Relaxed structures: Fm-3m Pt(100) on C2/m In2Si2O7(110)

10 cells of Pt(100) on 3 of In2Si2O7(110), with [001] along [1-1-2]; the film is strained by +2.1% and −3.8% in the plane and +1.4% along its normal. The learned potential PET-MAD placed the film on the substrate, for up to three pairs of terminations. DFT then relaxed up to 6 Å on each side of the interface, with the rest of the substrate held and the rest of the film rigid, and the same atoms of each slab alone.

The interface (In24O84Pt60Si24), relaxed in r2SCAN+rVV10:
192
Lattice="-5.4384 5.3919 0 -8.674 -5.3919 0 0 0 44.8" pbc="T T F"
O -9.093 -2.755 6.61
O -9.827 2.636 6.61
O -5.123 2.636 6.61
O -11.467 0.377 6.832
O -6.763 0.377 6.832
O -2.059 0.377 6.832
In -12.407 -1.392 7.295
In -7.703 -1.392 7.295
In -2.999 -1.392 7.295
Si -9.989 -3.75 7.548
Si -10.723 1.642 7.548
Si -6.019 1.642 7.548
O -11.091 -2.751 8.303
O -6.386 -2.751 8.303
O -7.121 2.641 8.303
O -9.026 -4.336 8.73
O -9.761 1.056 8.73
O -5.056 1.056 8.73
O -8.363 -1.128 9.255
O -3.659 -1.128 9.255
O -4.393 4.264 9.255
Si -13.943 0.081 9.911
Si -9.239 0.081 9.911
Si -4.534 0.081 9.911
In -11.613 -2.403 10.367
In -6.908 -2.403 10.367
In -7.643 2.989 10.367
O -10.507 -0.567 10.696
O -5.803 -0.567 10.696
O -1.099 -0.567 10.696
O -7.607 -4.342 10.871
O -8.342 1.05 10.871
O -3.638 1.05 10.871
O -10.192 -3.159 11.921
O -5.488 -3.159 11.921
O -8.075 -1.479 11.927
O -3.371 -1.479 11.927
O -6.222 2.233 11.921
O -4.106 3.912 11.927
In -11.611 0.275 12.356
In -6.907 0.275 12.356
In -2.203 0.275 12.356
Si -9.27 -2.14 12.806
Si -4.566 -2.14 12.806
Si -5.3 3.252 12.806
O -10.192 -1.007 13.538
O -5.488 -1.007 13.538
O -6.222 4.385 13.538
O -8.525 -2.998 13.948
O -9.259 2.394 13.948
O -4.555 2.394 13.948
O -12.296 0.402 14.357
O -7.592 0.402 14.357
O -2.888 0.402 14.357
Si -7.78 -3.857 15.09
Si -8.514 1.535 15.09
Si -3.81 1.535 15.09
In -10.877 -0.88 15.54
In -6.173 -0.88 15.54
In -1.469 -0.88 15.54
O -8.974 -4.517 15.969
O -6.857 -2.838 15.975
O -9.708 0.875 15.969
O -5.004 0.875 15.969
O -7.592 2.554 15.975
O -2.888 2.554 15.975
O -9.458 -1.66 17.1
O -4.754 -1.66 17.1
O -12.045 0.02 17.107
O -7.341 0.02 17.107
O -2.637 0.02 17.107
O -5.488 3.732 17.1
In -10.143 -3.618 17.535
In -10.877 1.774 17.535
In -6.173 1.774 17.535
Si -13.24 -0.641 17.985
Si -8.536 -0.641 17.985
Si -3.831 -0.641 17.985
O -8.723 -4.899 18.718
O -9.458 0.493 18.718
O -4.754 0.493 18.718
O -12.495 -1.499 19.127
O -7.79 -1.499 19.127
O -3.086 -1.499 19.127
O -6.123 -3.491 19.537
O -6.857 1.901 19.537
O -2.153 1.901 19.537
Si -7.045 -2.357 20.269
Si -7.78 3.035 20.269
Si -3.076 3.034 20.269
In -10.143 0.619 20.72
In -5.438 0.619 20.72
In -0.734 0.619 20.72
O -8.24 -3.018 21.148
O -8.974 2.374 21.148
O -4.27 2.374 21.148
O -10.827 -1.339 21.154
O -6.123 -1.339 21.154
O -6.857 4.053 21.154
O -8.664 -0.178 22.144
O -13.443 -0.116 22.121
O -4.009 -0.135 22.216
O -6.557 1.492 22.337
O -11.254 1.469 22.407
O -1.884 1.526 22.383
In -9.365 -2.105 22.689
In -4.635 -2.127 22.699
In -5.405 3.311 22.682
Si -7.729 0.711 23.147
Si -12.546 0.792 23.141
Si -3.167 0.893 23.176
O -7.973 -3.468 23.941
O -4.087 2.031 23.893
O -8.613 1.781 23.982
O -12.025 -0.447 24.073
O -7.008 -0.401 24.107
O -2.592 -0.056 24.347
O -4.9 -1.824 24.729
O -9.68 -1.465 24.694
O -5.993 3.726 24.663
Si -11.043 -0.789 25.301
Si -6.05 -0.846 25.33
Si -1.608 -0.682 25.438
In -8.615 -2.927 25.927
In -4.843 2.428 25.925
In -9.272 2.054 25.964
O -5.477 0.445 26.114
O -10.891 0.61 26.102
O -11.672 -1.987 26.195
O -0.847 0.531 26.199
O -6.854 -1.808 26.352
O -7.881 3.718 26.395
Pt -8.825 -4.718 28.237
Pt -11.527 0.719 28.195
Pt -11.561 -2.007 28.299
Pt -5.934 -2.028 28.27
Pt -3.212 -1.955 28.325
Pt -8.686 0.702 28.274
Pt -5.978 0.708 28.264
Pt -5.625 3.364 28.346
Pt -8.904 -1.978 28.406
Pt -3.106 0.719 28.508
Pt -7.434 -3.397 30.231
Pt -10.042 2.105 30.237
Pt -10.274 -3.338 30.347
Pt -7.353 -0.65 30.28
Pt -1.632 -0.661 30.302
Pt -12.941 -0.648 30.306
Pt -10.193 -0.604 30.315
Pt -4.559 -0.631 30.343
Pt -7.198 2.028 30.284
Pt -4.417 2.055 30.392
Pt -8.783 -1.992 32.25
Pt -8.884 -4.681 32.286
Pt -11.607 -1.974 32.319
Pt -5.984 -1.999 32.255
Pt -11.509 0.732 32.27
Pt -8.715 0.709 32.257
Pt -5.905 0.693 32.312
Pt -3.044 0.693 32.297
Pt -8.574 3.388 32.267
Pt -5.766 3.405 32.286
Pt -10.259 -3.337 34.258
Pt -7.436 -3.337 34.258
Pt -12.978 -0.641 34.258
Pt -10.155 -0.641 34.258
Pt -7.333 -0.641 34.258
Pt -4.51 -0.641 34.258
Pt -1.688 -0.641 34.258
Pt -10.052 2.055 34.258
Pt -7.229 2.055 34.258
Pt -4.407 2.055 34.258
Pt -8.899 -4.687 36.244
Pt -11.619 -1.991 36.244
Pt -8.796 -1.991 36.244
Pt -5.974 -1.991 36.244
Pt -11.515 0.705 36.244
Pt -8.693 0.705 36.244
Pt -5.87 0.705 36.244
Pt -3.048 0.705 36.244
Pt -8.59 3.401 36.244
Pt -5.767 3.401 36.244
Pt -10.259 -3.338 38.183
Pt -7.436 -3.338 38.183
Pt -12.978 -0.642 38.183
Pt -10.155 -0.642 38.183
Pt -7.333 -0.642 38.183
Pt -4.51 -0.642 38.183
Pt -1.688 -0.642 38.183
Pt -10.052 2.054 38.183
Pt -7.23 2.054 38.183
Pt -4.407 2.054 38.183

The strained slab of Fm-3m Pt(100) alone (Pt60), relaxed in r2SCAN+rVV10:
60
Lattice="-5.4384 5.3919 0 -8.674 -5.3919 0 0 0 23.04" pbc="T T F"
Pt -8.902 -4.695 6.626
Pt -11.62 -1.999 6.626
Pt -8.798 -1.999 6.625
Pt -5.976 -1.999 6.625
Pt -11.518 0.697 6.626
Pt -8.694 0.697 6.625
Pt -5.872 0.697 6.625
Pt -3.051 0.697 6.625
Pt -8.592 3.393 6.625
Pt -5.768 3.393 6.626
Pt -10.263 -3.348 8.562
Pt -7.44 -3.348 8.563
Pt -12.982 -0.652 8.563
Pt -10.159 -0.652 8.562
Pt -7.337 -0.652 8.562
Pt -4.514 -0.652 8.562
Pt -1.692 -0.652 8.562
Pt -10.056 2.044 8.562
Pt -7.233 2.044 8.562
Pt -4.411 2.044 8.563
Pt -8.905 -4.698 10.529
Pt -11.623 -2.002 10.529
Pt -8.801 -2.002 10.529
Pt -5.979 -2.002 10.529
Pt -11.52 0.694 10.529
Pt -8.698 0.694 10.529
Pt -5.875 0.694 10.529
Pt -3.053 0.694 10.529
Pt -8.595 3.39 10.528
Pt -5.772 3.39 10.529
Pt -10.264 -3.351 12.51
Pt -7.442 -3.351 12.51
Pt -12.983 -0.655 12.51
Pt -10.161 -0.655 12.51
Pt -7.339 -0.655 12.51
Pt -4.516 -0.655 12.51
Pt -1.694 -0.655 12.51
Pt -10.058 2.041 12.51
Pt -7.235 2.041 12.51
Pt -4.413 2.041 12.51
Pt -8.905 -4.701 14.496
Pt -11.624 -2.005 14.496
Pt -8.802 -2.005 14.496
Pt -5.979 -2.005 14.496
Pt -11.521 0.691 14.496
Pt -8.699 0.691 14.496
Pt -5.876 0.691 14.496
Pt -3.054 0.691 14.496
Pt -8.595 3.387 14.496
Pt -5.773 3.387 14.496
Pt -10.264 -3.351 16.434
Pt -7.442 -3.351 16.434
Pt -12.983 -0.655 16.434
Pt -10.161 -0.655 16.434
Pt -7.339 -0.655 16.434
Pt -4.516 -0.655 16.434
Pt -1.694 -0.655 16.434
Pt -10.058 2.041 16.434
Pt -7.235 2.041 16.434
Pt -4.413 2.041 16.434
